Relaxed structures from a DFT study of an O vacancy near the interface of amorphous SiO2 on amorphous InGaZnO4 (model 2)

They can include metastable forms and reference structures, such as a clean host or a free molecule. Learned potentials proposed many of the starting structures, and made any amorphous part.

A reaction's end (FGa20HIn20O149Si35Zn20), relaxed in r2SCAN:
246
Lattice="11 0 0 0 11 0 0 0 26.7144" pbc="T T T"
O 6.965 1.41 0.109
In 8.339 5.74 0.052
In 0.002 9.048 0.113
O 3.535 9.087 0.145
Zn 9.005 1.16 0.233
O 7.244 3.897 0.472
Zn 10.695 3.534 0.622
O 6.667 6.875 0.739
O 6.806 9.461 0.917
Zn 5.89 0.142 0.966
O 9.736 10.565 1.011
Ga 2.551 10.545 1.117
Zn 2.677 7.588 1.243
O 9.759 7.852 1.363
Zn 2.33 2.578 1.72
O 3.949 6.256 1.7
O 4.234 0.062 1.805
O 9.514 2.416 1.787
O 1.467 9.191 1.826
O 0.989 4.097 2.022
O 9.033 5.335 2.069
O 1.621 0.87 2.166
In 8.489 9.244 2.294
Zn 10.698 6.54 2.358
Zn 10.55 0.749 2.453
In 7.868 3.443 2.568
In 5.707 6.675 2.609
O 1.478 6.844 2.948
O 3.515 3.344 2.959
In 2.827 5.261 3.198
O 6.587 2.008 3.361
O 7.456 7.644 3.466
Ga 4.562 10.27 3.471
O 6.732 5.068 3.641
Ga 1.625 8.594 3.647
O 8.925 10.838 3.556
O 3.534 8.763 3.722
In 0.046 3.622 3.808
Ga 8.474 5.983 3.828
O 6.361 10.194 3.765
Zn 4.8 2.407 4.006
Zn 1.909 0.839 4.261
O 0.151 1.65 4.254
Ga 7.347 0.684 4.439
O 9.123 4.073 4.395
O 4.427 6.266 4.429
O 10.058 6.718 4.421
O 3.851 0.637 4.489
O 0.909 10.022 4.619
O 1.531 4.649 5.083
Zn 6.876 8.688 5.124
Zn 10.078 0.106 5.156
Ga 5.721 5.145 5.334
Ga 3.712 7.727 5.467
O 1.784 7.785 5.55
O 4.556 3.649 5.589
O 8.623 1.355 5.658
O 5.027 9.021 5.981
Ga 2.758 3.625 6.133
In 0.238 6.339 6.118
O 6.644 6.735 6.131
O 8.3 9.574 6.108
O 6.171 0.97 6.227
O 2.356 1.807 6.278
In 9.023 3.257 6.411
O 7.029 4.229 6.414
In 4.292 0.087 6.504
Ga 1.076 9.486 6.463
O 10.973 10.976 6.934
O 3.972 6.685 7.04
O 9.542 5.314 7.128
Zn 7.856 0.392 7.292
Zn 6.146 2.687 7.266
Ga 7.724 5.796 7.332
O 2.682 9.89 7.254
Ga 0.882 1.491 7.406
O 10.882 3.029 7.409
O 10.856 8.319 7.436
Zn 5.571 7.749 7.498
Ga 9.037 8.838 7.584
O 2.806 4.118 7.896
O 8.035 2.278 8.132
O 1.062 6.099 8.176
Ga 2.967 5.955 8.366
O 8.191 7.404 8.37
O 4.424 0.614 8.575
Zn 10.986 4.514 8.661
O 8.362 10.128 8.791
Zn 3.34 2.502 8.855
O 5.403 3.057 9.004
O 1.662 1.44 9.077
O 7.186 5.241 9.08
O 5.418 8.72 9.074
Ga 0.658 7.813 9.214
In 3.544 9.701 9.152
O 2.571 7.742 9.545
Ga 8.589 2.706 9.81
O 4.165 5.749 9.814
Ga 8.71 6.173 9.824
Ga 5.648 4.636 9.925
O 0.501 9.576 10.007
Zn 9.835 10.579 10.008
O 9.951 1.513 10.157
O 9.492 4.385 10.153
O 10.329 7.068 10.233
In 7.041 8.944 10.308
In 5.266 1.323 10.422
Ga 0.682 2.01 10.498
O 3.685 2.631 10.835
O 1.046 3.823 10.829
O 3.514 10.596 11.031
O 7.349 2.154 11.104
Ga 3.714 7.083 11.13
O 7.893 7.121 11.198
O 6.107 10.622 11.333
O 8.742 9.738 11.522
Ga 2.749 3.919 11.644
In 1.582 10.129 11.697
O 5.9 4.734 11.76
Zn 10.589 4.684 11.912
O 5.319 7.856 11.884
O 0.896 1.105 12.068
O 2.999 5.684 12.237
In 9.684 7.952 12.241
O 2.726 8.279 12.269
In 7.667 0.411 12.434
Zn 6.911 3.377 12.68
In 4.416 9.661 12.743
In 6.702 6.404 12.783
O 10.8 6.31 12.851
Zn 1.5 7.034 13.16
O 0.325 9.088 13.26
O 2.631 3.393 13.41
O 6.209 1.807 13.502
O 8.088 4.726 13.519
O 10.366 3.48 13.613
O 2.459 10.555 13.734
O 9.038 0.715 13.843
In 0.974 2.091 13.858
O 8.205 7.55 13.859
O 5.6 10.447 14.228
In 3.509 5.042 14.252
O 5.326 6.17 14.447
Si 1.188 9.865 14.435
Si 9.183 4.095 14.568
Si 5.632 0.969 14.78
O 0.208 0.041 15.012
O 2.205 6.461 15.036
Si 9.568 10.983 15.15
O 4.183 1.534 15.256
O 8.964 9.507 15.349
O 8.31 3.015 15.41
Si 8.207 8.097 15.373
O 1.573 8.897 15.64
O 1.637 2.45 15.709
O 4.079 8.158 15.707
O 9.822 5.028 15.761
Si 5.346 7.161 15.766
O 6.665 8.054 15.871
Si 2.546 7.699 16.047
O 6.631 1.133 16.065
Si 3.154 2.392 16.141
O 3.846 3.971 16.179
O 9.228 0.797 16.494
Si 8.016 1.858 16.492
O 9.01 7.304 16.553
O 5.141 6.148 17.009
Si 9.386 5.814 17.112
H 10.176 8.34 17.238
Si 4.637 4.687 17.461
O 2.442 7.357 17.609
F 10.953 8.759 17.568
O 3.134 1.923 17.671
O 8.122 5.111 17.836
O 5.884 3.779 17.851
O 8.031 2.455 17.995
O 10.499 6.071 18.249
O 0.654 0.849 18.468
Si 7.37 3.834 18.495
O 3.65 4.796 18.704
Si 2.016 1.721 18.814
Si 2.17 7.699 19.186
O 1.466 3.145 19.342
O 9.714 9.955 19.407
O 2.544 9.258 19.469
Si 10.751 0.195 19.655
Si 0.098 6.631 19.678
O 2.91 0.897 19.892
O 7.324 3.909 20.101
O 3.267 6.932 20.115
Si 3.775 5.417 20.206
O 9.842 1.27 20.481
O 0.379 5.256 20.549
O 10.041 7.594 20.505
Si 2.427 10.489 20.523
Si 1.351 3.962 20.734
O 5.29 5.421 20.705
Si 9.364 9.056 20.74
O 0.849 10.664 20.745
O 2.824 4.516 21.148
O 7.775 8.964 21.11
Si 6.475 4.53 21.341
O 0.927 2.865 21.837
Si 9.337 0.66 21.911
O 3.178 10.303 21.917
O 7.718 0.519 21.99
O 9.815 10.064 21.987
O 5.799 3.354 22.219
O 7.4 5.505 22.202
O 5.653 9.825 22.343
Si 7.246 9.969 22.309
Si 4.37 10.582 22.957
O 9.96 1.599 23.067
O 4.784 1.128 23.183
Si 0.422 2.293 23.248
O 9.642 4.976 23.407
O 8.857 7.394 23.405
Si 5.241 2.631 23.538
Si 8.28 5.87 23.504
O 7.814 9.698 23.812
O 1.345 1.217 24.054
O 3.9 3.342 24.163
O 0.515 3.517 24.287
O 0.939 6.05 24.294
Si 8.878 8.641 24.442
O 3.899 9.968 24.372
Si 10.79 4.926 24.52
O 6.398 2.742 24.688
O 3.218 7.393 24.804
O 7.523 5.591 24.874
O 10.303 9.172 24.898
Si 2.067 6.409 25.4
Si 4.008 8.704 25.369
O 5.59 8.352 25.454
Si 1.19 1.28 25.681
Si 3.447 3.533 25.701
O 8.169 8.098 25.834
O 2.771 4.986 25.9
O 10.22 4.946 26.061
O 10.77 1.849 26.214
O 2.361 2.385 26.267
Si 6.349 2.865 26.313
O 1.528 10.825 26.287
O 4.756 3.176 26.635
O 1.317 7.168 26.613
Si 6.731 8.231 26.563

A reaction's end (FGa20HIn20O149Si35Zn20), relaxed in r2SCAN:
246
Lattice="11 0 0 0 11 0 0 0 26.7144" pbc="T T T"
O 6.97 1.459 0.103
In 8.391 5.776 0.093
O 3.511 9.036 0.145
In 10.988 9.029 0.089
Zn 9.012 1.163 0.231
O 7.239 3.954 0.545
Zn 10.716 3.52 0.625
O 6.717 6.91 0.765
O 6.772 9.487 0.898
Zn 5.887 0.188 0.95
O 9.727 10.549 0.992
Ga 2.548 10.501 1.126
Zn 2.651 7.536 1.227
O 9.725 7.815 1.316
Zn 2.349 2.537 1.736
O 3.953 6.226 1.688
O 4.234 0.038 1.792
O 9.527 2.402 1.79
O 1.443 9.156 1.823
O 1.016 4.061 2.02
O 9.08 5.323 2.096
O 1.624 0.834 2.172
In 8.465 9.235 2.268
Zn 10.697 6.564 2.373
Zn 10.555 0.723 2.452
In 7.888 3.434 2.592
In 5.711 6.657 2.599
O 1.485 6.821 2.946
O 3.531 3.315 2.97
In 2.835 5.232 3.191
O 6.599 1.99 3.358
O 7.463 7.636 3.462
Ga 4.573 10.254 3.461
O 8.938 10.816 3.543
O 6.748 5.062 3.642
Ga 1.635 8.576 3.646
O 3.542 8.746 3.709
In 0.056 3.603 3.8
Ga 8.486 5.982 3.838
O 6.373 10.179 3.759
Zn 4.816 2.384 4.022
Zn 1.917 0.821 4.27
O 0.158 1.632 4.254
Ga 7.361 0.664 4.433
O 9.141 4.066 4.405
O 4.434 6.247 4.418
O 10.062 6.732 4.434
O 3.863 0.614 4.49
O 0.921 10.004 4.621
O 1.539 4.633 5.079
Zn 6.887 8.674 5.121
Zn 10.084 0.085 5.154
Ga 5.728 5.133 5.33
Ga 3.723 7.709 5.458
O 1.797 7.768 5.546
O 4.566 3.635 5.596
O 8.632 1.341 5.651
O 5.034 9.005 5.971
Ga 2.764 3.608 6.129
In 0.247 6.326 6.123
O 6.648 6.725 6.12
O 8.313 9.569 6.099
O 6.176 0.957 6.228
O 2.362 1.79 6.275
In 9.037 3.242 6.415
O 7.041 4.217 6.403
In 4.304 0.065 6.511
Ga 1.092 9.474 6.464
O 10.983 10.962 6.932
O 3.982 6.665 7.031
O 9.555 5.3 7.123
Zn 7.86 0.384 7.289
Zn 6.148 2.68 7.259
Ga 7.738 5.788 7.313
O 2.692 9.876 7.264
Ga 0.889 1.476 7.407
O 10.892 3.015 7.418
O 10.873 8.313 7.442
Zn 5.574 7.737 7.496
Ga 9.054 8.835 7.575
O 2.803 4.102 7.892
O 8.038 2.268 8.126
O 1.071 6.09 8.18
O 8.208 7.396 8.344
Ga 2.971 5.94 8.356
O 4.429 0.605 8.586
Zn 0.011 4.495 8.678
O 8.373 10.12 8.784
Zn 3.344 2.49 8.855
O 5.398 3.051 8.994
O 1.671 1.418 9.079
O 7.186 5.243 9.056
O 5.42 8.722 9.063
Ga 0.665 7.81 9.223
In 3.545 9.706 9.174
O 2.575 7.745 9.551
Ga 8.593 2.696 9.805
O 4.159 5.744 9.805
Ga 8.714 6.171 9.801
Ga 5.648 4.637 9.899
O 0.498 9.563 10.04
Zn 9.837 10.574 10.015
O 9.958 1.506 10.148
O 9.484 4.38 10.146
O 10.334 7.055 10.229
In 7.044 8.959 10.294
In 5.27 1.326 10.433
Ga 0.689 1.989 10.497
O 3.679 2.625 10.839
O 1.035 3.811 10.808
O 7.351 2.143 11.093
Ga 3.703 7.081 11.124
O 3.509 10.581 11.065
O 7.892 7.134 11.162
O 6.106 10.617 11.326
O 8.745 9.745 11.524
Ga 2.731 3.911 11.639
O 5.907 4.735 11.724
In 1.577 10.114 11.736
Zn 10.572 4.671 11.904
O 5.304 7.851 11.877
O 0.893 1.094 12.076
O 2.981 5.681 12.222
In 9.681 7.95 12.231
O 2.71 8.267 12.284
In 7.651 0.402 12.445
Zn 6.911 3.385 12.651
In 6.72 6.401 12.741
O 10.791 6.296 12.843
In 4.405 9.627 12.778
Zn 1.473 7.04 13.167
O 0.306 9.06 13.313
O 2.577 3.414 13.411
O 6.191 1.832 13.477
O 8.092 4.734 13.479
O 10.334 3.458 13.595
O 8.209 7.581 13.823
O 2.422 10.531 13.784
O 9.011 0.747 13.854
In 0.94 2.09 13.863
In 3.484 5.064 14.231
O 5.596 10.483 14.209
O 5.359 6.111 14.38
Si 9.153 4.084 14.549
Si 1.137 9.87 14.485
Si 5.606 1.005 14.754
O 0.159 0.054 15.042
O 2.216 6.506 15.079
Si 9.516 0.017 15.173
O 4.151 1.581 15.202
O 8.241 3.03 15.385
Si 8.226 8.103 15.354
O 4.132 8.214 15.371
O 8.925 9.541 15.354
Si 5.361 7.174 15.635
O 1.601 2.43 15.719
O 1.528 8.934 15.739
O 9.801 4.984 15.751
O 6.667 8.058 15.817
Si 2.654 7.811 15.953
O 6.572 1.166 16.063
Si 3.129 2.416 16.113
O 3.769 4.014 16.153
O 9.168 0.845 16.513
Si 7.948 1.902 16.5
O 9.005 7.274 16.488
O 5.069 6.205 16.899
Si 9.306 5.803 17.063
Si 4.529 4.78 17.425
O 2.93 7.663 17.532
O 3.163 1.947 17.645
O 7.979 5.158 17.743
O 5.734 3.852 17.883
O 7.904 2.526 17.994
O 10.382 5.93 18.257
O 0.819 0.672 18.404
Si 7.241 3.916 18.473
O 3.51 4.976 18.637
Si 2.02 1.748 18.762
Si 2.704 8.214 19.023
F 1.14 8.474 18.974
O 1.323 3.13 19.217
O 9.906 9.713 19.318
O 3.342 9.622 19.479
Si 10.959 10.944 19.591
Si 10.754 6.18 19.82
H 1.136 6.537 19.889
O 2.924 1.185 19.985
O 7.192 4.075 20.077
O 3.236 7.128 20.083
Si 3.559 5.541 20.164
O 10.059 1.058 20.381
O 9.842 7.345 20.518
Si 2.704 10.694 20.545
O 10.781 4.743 20.62
O 1.117 10.437 20.63
Si 1.129 3.822 20.671
Si 9.383 8.896 20.659
O 5.027 5.386 20.794
O 2.445 4.731 20.999
O 7.786 8.938 21.017
Si 6.322 4.589 21.356
O 7.843 0.461 21.823
Si 9.468 0.511 21.797
O 1.068 2.658 21.786
O 9.919 9.906 21.873
O 3.288 10.611 22.016
O 5.775 3.328 22.216
Si 7.298 9.959 22.217
O 7.219 5.557 22.268
O 5.703 9.844 22.315
O 10.05 1.441 22.977
Si 4.5 10.629 23.052
Si 0.474 2.19 23.202
O 5.035 1.102 23.425
O 9.526 4.966 23.41
O 8.802 7.398 23.388
Si 8.187 5.893 23.53
Si 5.318 2.673 23.606
O 7.884 9.745 23.723
O 1.401 1.19 24.083
O 3.922 3.319 24.179
O 0.439 3.475 24.161
O 0.882 5.999 24.274
Si 8.884 8.658 24.405
O 3.948 9.924 24.387
Si 10.722 4.873 24.471
O 6.471 2.928 24.73
O 3.163 7.37 24.784
O 7.496 5.67 24.944
O 10.33 9.139 24.858
Si 2.013 6.375 25.374
Si 3.991 8.648 25.372
O 5.564 8.266 25.461
Si 1.207 1.259 25.7
Si 3.449 3.523 25.711
O 8.156 8.194 25.808
O 2.737 4.963 25.877
O 10.198 4.876 26.03
O 10.785 1.841 26.206
O 2.375 2.368 26.281
O 1.527 10.8 26.301
Si 6.368 2.938 26.355
O 1.278 7.131 26.6
Si 6.726 8.243 26.554
O 4.759 3.197 26.654

A reaction's end (FGa20HIn20O149Si35Zn20), relaxed in r2SCAN:
246
Lattice="11 0 0 0 11 0 0 0 26.7144" pbc="T T T"
O 6.975 1.406 0.115
In 8.386 5.734 0.069
In 0.006 9.035 0.102
O 3.537 9.068 0.138
Zn 9.012 1.145 0.23
O 7.252 3.902 0.49
Zn 10.72 3.503 0.624
O 6.718 6.874 0.743
O 6.816 9.457 0.907
Zn 5.899 0.139 0.978
O 9.744 10.547 1.004
Ga 2.554 10.529 1.113
Zn 2.684 7.578 1.249
O 9.758 7.824 1.337
Zn 2.344 2.554 1.734
O 3.966 6.245 1.686
O 4.237 0.044 1.804
O 9.522 2.398 1.778
O 1.464 9.174 1.818
O 1.005 4.074 2.022
O 9.064 5.316 2.076
O 1.626 0.85 2.164
In 8.496 9.229 2.289
Zn 10.71 6.538 2.362
Zn 10.556 0.734 2.454
In 7.881 3.428 2.575
In 5.724 6.661 2.597
O 3.542 3.337 2.946
O 1.494 6.833 2.943
In 2.844 5.249 3.192
O 6.593 1.995 3.36
O 7.469 7.634 3.463
Ga 4.563 10.262 3.478
O 8.932 10.826 3.549
O 6.744 5.06 3.639
Ga 1.625 8.586 3.648
O 3.531 8.756 3.713
In 0.059 3.619 3.814
Ga 8.487 5.971 3.83
O 6.364 10.185 3.761
Zn 4.808 2.398 4.017
O 0.154 1.642 4.247
Zn 1.91 0.83 4.274
Ga 7.353 0.67 4.439
O 9.132 4.063 4.395
O 4.435 6.262 4.417
O 10.07 6.713 4.417
O 3.854 0.63 4.496
O 0.909 10.015 4.619
O 1.54 4.646 5.079
Zn 6.878 8.677 5.124
Zn 10.077 0.101 5.159
Ga 5.723 5.143 5.332
Ga 3.713 7.719 5.459
O 1.784 7.781 5.547
O 4.554 3.648 5.588
O 8.623 1.351 5.655
O 5.023 9.018 5.968
Ga 2.759 3.622 6.138
In 0.236 6.338 6.128
O 6.637 6.734 6.128
O 8.304 9.571 6.099
O 6.168 0.969 6.236
O 2.35 1.805 6.28
In 9.023 3.255 6.414
O 7.029 4.227 6.411
In 4.295 0.081 6.519
Ga 1.079 9.485 6.466
O 10.977 10.977 6.934
O 3.967 6.675 7.03
O 9.537 5.315 7.118
Zn 7.853 0.394 7.294
Zn 6.143 2.69 7.275
Ga 7.721 5.798 7.329
O 2.681 9.889 7.262
Ga 0.88 1.492 7.417
O 10.88 3.03 7.414
O 10.856 8.323 7.441
Zn 5.556 7.752 7.497
Ga 9.034 8.84 7.582
O 2.796 4.12 7.897
O 8.036 2.279 8.132
O 1.053 6.099 8.184
Ga 2.958 5.96 8.363
O 8.184 7.406 8.361
O 4.406 0.629 8.589
Zn 10.993 4.508 8.678
O 8.361 10.132 8.785
Zn 3.327 2.512 8.869
O 5.39 3.071 9.006
O 1.653 1.442 9.091
O 7.178 5.246 9.075
O 5.401 8.749 9.055
Ga 0.647 7.823 9.228
In 3.52 9.724 9.177
O 2.559 7.752 9.54
Ga 8.592 2.711 9.809
O 4.155 5.763 9.809
Ga 8.696 6.183 9.825
Ga 5.638 4.652 9.926
O 0.499 9.587 10.027
Zn 9.826 10.577 10.012
O 9.483 4.394 10.149
O 9.947 1.513 10.178
O 10.309 7.085 10.237
In 7.017 8.953 10.304
In 5.26 1.348 10.431
Ga 0.681 1.999 10.525
O 1.029 3.821 10.83
O 3.674 2.65 10.85
O 7.343 2.174 11.093
Ga 3.684 7.092 11.125
O 3.479 10.61 11.061
O 7.861 7.128 11.191
O 6.091 10.636 11.313
O 8.725 9.745 11.518
Ga 2.725 3.926 11.662
In 1.553 10.125 11.747
O 5.887 4.753 11.76
Zn 10.57 4.683 11.914
O 5.288 7.878 11.862
O 0.904 1.114 12.108
O 2.97 5.698 12.231
In 9.637 7.954 12.26
O 2.692 8.279 12.266
In 7.65 0.422 12.416
Zn 6.917 3.403 12.671
O 10.76 6.311 12.849
In 6.661 6.43 12.789
In 4.386 9.659 12.753
Zn 1.446 7.065 13.165
O 0.291 9.069 13.304
O 2.569 3.438 13.434
O 6.207 1.826 13.466
O 8.061 4.756 13.537
O 10.326 3.486 13.612
O 8.995 0.739 13.844
O 8.138 7.596 13.846
O 2.434 10.484 13.809
In 0.931 2.117 13.9
O 5.576 10.478 14.204
In 3.444 5.102 14.264
O 5.239 6.267 14.429
Si 1.127 9.856 14.495
Si 9.162 4.125 14.581
Si 5.615 1.001 14.743
O 0.163 0.079 15.002
O 2.133 6.519 15.056
Si 9.52 10.997 15.146
O 4.166 1.595 15.175
O 8.945 9.515 15.34
O 8.292 3.049 15.433
Si 8.139 8.128 15.375
O 1.639 2.475 15.741
Si 5.266 7.262 15.748
O 3.971 8.235 15.719
O 9.838 5.049 15.751
O 6.571 8.176 15.817
O 1.396 8.918 15.774
O 6.595 1.163 16.041
Si 3.174 2.434 16.115
Si 2.453 7.744 16.091
O 3.853 4.021 16.163
O 9.187 0.807 16.494
Si 7.979 1.875 16.492
O 8.843 7.26 16.525
O 5.097 6.234 16.988
Si 9.396 5.861 17.093
Si 4.651 4.753 17.439
O 3.239 1.928 17.631
O 2.385 7.405 17.652
O 5.925 3.882 17.811
O 8.236 5.083 17.912
O 7.978 2.434 18.006
O 10.568 6.183 18.158
O 0.789 0.794 18.421
Si 7.392 3.846 18.504
O 3.675 4.822 18.695
Si 2.141 1.683 18.781
Si 2.157 7.702 19.249
O 1.56 3.091 19.318
O 10.023 9.81 19.322
O 2.446 9.271 19.547
Si 10.869 0.185 19.619
Si 0.101 6.6 19.656
O 3.059 0.855 19.837
O 7.313 3.887 20.11
O 3.33 6.97 20.098
Si 3.798 5.444 20.197
O 9.812 1.2 20.336
O 0.355 5.175 20.453
O 9.984 7.493 20.473
Si 2.475 10.532 20.567
Si 1.385 3.936 20.682
O 5.303 5.423 20.722
Si 9.442 9.01 20.657
O 0.933 10.895 20.828
O 7.833 8.996 20.988
O 2.82 4.56 21.126
Si 6.479 4.518 21.349
Si 9.374 0.636 21.808
O 0.984 2.849 21.801
O 7.759 0.511 21.926
O 9.867 10.043 21.89
O 3.241 10.337 21.942
O 5.803 3.341 22.226
O 7.406 5.481 22.222
F 1.273 7.683 22.174
Si 7.303 9.957 22.228
O 5.711 9.798 22.306
H 1.068 7.127 22.907
O 10.005 1.58 22.956
Si 4.45 10.558 22.965
O 4.886 1.091 23.232
Si 0.462 2.261 23.196
O 9.669 4.961 23.389
O 8.89 7.373 23.386
Si 8.307 5.856 23.503
Si 5.281 2.616 23.554
O 7.88 9.687 23.73
O 1.355 1.188 24.038
O 3.917 3.297 24.166
O 0.541 3.489 24.243
O 0.96 6.037 24.276
Si 8.91 8.632 24.408
O 3.959 9.932 24.368
Si 10.809 4.884 24.505
O 6.432 2.774 24.703
O 3.228 7.363 24.809
O 7.58 5.589 24.891
O 10.345 9.135 24.871
Si 2.09 6.378 25.418
Si 4.028 8.673 25.37
O 5.602 8.301 25.462
Si 1.193 1.256 25.664
Si 3.458 3.492 25.7
O 8.185 8.129 25.803
O 2.77 4.946 25.889
O 10.263 4.915 26.047
O 10.774 1.832 26.191
O 2.368 2.353 26.259
Si 6.365 2.867 26.329
O 1.53 10.804 26.279
O 4.764 3.156 26.641
O 1.323 7.13 26.616
Si 6.759 8.223 26.556

A reaction's end (FGa20HIn20O149Si35Zn20), relaxed in r2SCAN:
246
Lattice="11 0 0 0 11 0 0 0 26.7144" pbc="T T T"
O 6.956 1.474 0.118
In 8.392 5.8 0.107
In 10.954 9.03 0.059
Zn 8.999 1.167 0.229
O 3.474 9.021 0.152
Zn 10.706 3.519 0.618
O 7.222 3.972 0.557
O 6.701 6.921 0.76
Zn 5.865 0.199 0.948
O 6.741 9.494 0.897
O 9.705 10.544 0.981
Ga 2.518 10.493 1.119
Zn 2.616 7.525 1.226
O 9.688 7.8 1.28
Zn 2.336 2.531 1.737
O 3.937 6.228 1.686
O 4.21 0.035 1.781
O 9.517 2.401 1.786
O 1.404 9.155 1.819
O 1.007 4.057 2.012
O 9.078 5.324 2.101
O 1.604 0.829 2.165
In 8.443 9.237 2.255
Zn 10.541 0.719 2.449
Zn 10.682 6.582 2.366
In 7.882 3.438 2.593
In 5.699 6.657 2.595
O 1.472 6.821 2.942
O 3.517 3.311 2.971
In 2.827 5.231 3.191
O 6.594 1.994 3.359
O 7.455 7.64 3.456
Ga 4.564 10.257 3.451
O 8.933 10.811 3.538
O 6.744 5.066 3.642
Ga 1.626 8.58 3.642
O 3.533 8.749 3.701
In 0.051 3.607 3.796
Ga 8.48 5.985 3.841
O 6.364 10.184 3.751
Zn 4.811 2.388 4.021
Zn 1.911 0.825 4.267
O 0.154 1.636 4.252
Ga 7.356 0.667 4.432
O 9.138 4.069 4.407
O 4.431 6.25 4.414
O 10.055 6.743 4.431
O 3.857 0.616 4.483
O 0.917 10.008 4.622
O 1.537 4.636 5.076
Zn 6.886 8.68 5.116
Zn 10.082 0.085 5.151
Ga 5.727 5.138 5.332
Ga 3.721 7.712 5.453
O 1.796 7.772 5.54
O 8.632 1.343 5.647
O 4.564 3.64 5.592
O 5.033 9.008 5.964
Ga 2.763 3.613 6.13
In 0.247 6.331 6.119
O 6.653 6.727 6.118
O 8.311 9.571 6.1
O 6.177 0.959 6.223
O 2.364 1.794 6.274
In 9.04 3.242 6.415
O 7.043 4.22 6.403
In 4.303 0.07 6.504
Ga 1.093 9.478 6.464
O 10.983 10.966 6.931
O 3.986 6.667 7.026
O 9.56 5.302 7.12
Zn 7.864 0.384 7.287
Zn 6.157 2.68 7.259
Ga 7.743 5.79 7.313
O 2.695 9.879 7.263
Ga 0.892 1.478 7.409
O 10.897 3.018 7.416
O 10.876 8.313 7.437
Zn 5.577 7.741 7.489
Ga 9.057 8.837 7.575
O 2.813 4.106 7.893
O 8.047 2.266 8.128
O 1.079 6.091 8.175
O 8.217 7.396 8.345
Ga 2.983 5.945 8.359
O 4.439 0.61 8.58
Zn 0.016 4.5 8.673
O 8.379 10.121 8.785
Zn 3.356 2.49 8.85
O 5.416 3.056 8.996
O 1.681 1.421 9.077
O 7.205 5.241 9.057
O 5.431 8.721 9.059
Ga 0.676 7.809 9.216
In 3.559 9.708 9.169
O 2.588 7.742 9.545
Ga 8.606 2.693 9.808
O 4.184 5.749 9.803
Ga 8.729 6.17 9.802
Ga 5.67 4.639 9.907
O 0.505 9.563 10.028
Zn 9.841 10.575 10.02
O 9.974 1.506 10.142
O 9.499 4.378 10.151
O 10.349 7.053 10.228
In 7.051 8.959 10.298
In 5.292 1.335 10.425
Ga 0.703 1.991 10.499
O 3.694 2.625 10.832
O 1.05 3.811 10.82
O 7.372 2.144 11.105
Ga 3.728 7.083 11.123
O 3.522 10.576 11.062
O 7.912 7.134 11.165
O 6.115 10.624 11.315
O 8.748 9.746 11.529
Ga 2.751 3.908 11.636
O 5.951 4.736 11.73
In 1.591 10.113 11.719
Zn 10.587 4.67 11.913
O 5.328 7.859 11.879
O 0.909 1.093 12.076
O 3.012 5.676 12.221
In 9.702 7.954 12.229
O 2.726 8.262 12.277
In 7.641 0.39 12.467
Zn 6.971 3.396 12.666
In 6.75 6.407 12.748
O 10.811 6.298 12.845
In 4.416 9.63 12.786
Zn 1.507 7.014 13.152
O 0.316 9.083 13.28
O 2.62 3.399 13.407
O 6.213 1.865 13.498
O 8.135 4.742 13.527
O 10.375 3.469 13.624
O 8.242 7.577 13.834
O 2.448 10.525 13.775
O 9.006 0.743 13.873
In 0.975 2.088 13.863
In 3.528 5.044 14.229
O 5.666 10.496 14.178
O 5.386 6.118 14.375
Si 1.152 9.868 14.462
Si 9.21 4.102 14.592
Si 5.646 1.009 14.761
O 0.182 0.059 15.027
O 2.251 6.487 15.056
Si 9.54 0.01 15.177
O 4.173 1.524 15.219
O 4.146 8.224 15.345
O 8.308 3.052 15.444
Si 8.252 8.095 15.365
O 8.972 9.525 15.368
Si 5.377 7.189 15.625
O 1.639 2.44 15.716
O 1.525 8.907 15.7
O 9.888 4.998 15.794
O 6.687 8.069 15.813
Si 2.668 7.801 15.93
O 6.611 1.179 16.07
Si 3.165 2.387 16.121
O 3.854 3.967 16.138
O 9.2 0.827 16.526
Si 7.992 1.898 16.525
O 9.011 7.263 16.515
O 5.082 6.215 16.883
Si 9.428 5.831 17.112
Si 4.598 4.767 17.4
O 2.926 7.657 17.5
O 3.158 1.894 17.648
O 5.861 3.911 17.843
O 8.185 5.13 17.89
O 7.951 2.495 18.032
O 10.55 6.086 18.278
O 0.805 0.572 18.371
Si 7.333 3.904 18.516
O 3.554 4.886 18.595
Si 1.981 1.681 18.73
Si 2.67 8.194 19.011
H 1.244 8.454 18.971
O 1.252 3.06 19.154
O 9.923 9.566 19.283
O 3.372 9.585 19.506
Si 10.949 10.83 19.557
Si 10.575 6.211 19.903
O 2.847 1.14 19.987
O 3.318 7.077 19.989
O 7.21 4.03 20.118
Si 3.562 5.496 20.107
O 10.039 0.949 20.326
O 9.443 7.237 20.448
O 10.73 4.715 20.519
F 0.87 6.909 20.475
Si 2.679 10.638 20.541
Si 1.085 3.791 20.591
Si 9.229 8.847 20.613
O 1.096 10.307 20.59
O 5.001 5.295 20.791
O 2.392 4.707 20.891
O 7.643 9.01 20.957
Si 6.304 4.541 21.373
O 1.013 2.661 21.742
O 7.817 0.487 21.806
Si 9.443 0.454 21.757
O 9.83 9.828 21.822
O 3.209 10.634 22.039
O 5.77 3.273 22.229
Si 7.219 10.007 22.199
O 7.161 5.535 22.295
O 5.63 9.902 22.318
O 10.059 1.367 22.929
Si 4.42 10.648 23.076
Si 0.45 2.172 23.165
O 9.501 5.004 23.388
O 8.727 7.421 23.359
O 4.955 1.109 23.497
Si 8.146 5.906 23.532
Si 5.29 2.673 23.633
O 7.828 9.769 23.694
O 1.395 1.204 24.066
O 0.367 3.455 24.12
O 3.909 3.365 24.191
O 0.866 5.974 24.268
Si 8.831 8.682 24.376
O 3.881 9.911 24.397
Si 10.689 4.864 24.454
O 6.451 2.934 24.748
O 3.137 7.351 24.791
O 10.283 9.153 24.826
O 7.491 5.683 24.962
Si 1.98 6.364 25.377
Si 3.952 8.637 25.378
O 5.528 8.272 25.461
Si 1.192 1.261 25.684
Si 3.43 3.532 25.725
O 8.116 8.228 25.787
O 2.697 4.959 25.907
O 10.173 4.862 26.015
O 10.771 1.84 26.194
O 2.362 2.362 26.274
O 1.503 10.797 26.286
Si 6.351 2.953 26.372
Si 6.696 8.254 26.548
O 1.238 7.133 26.591
O 4.74 3.205 26.669
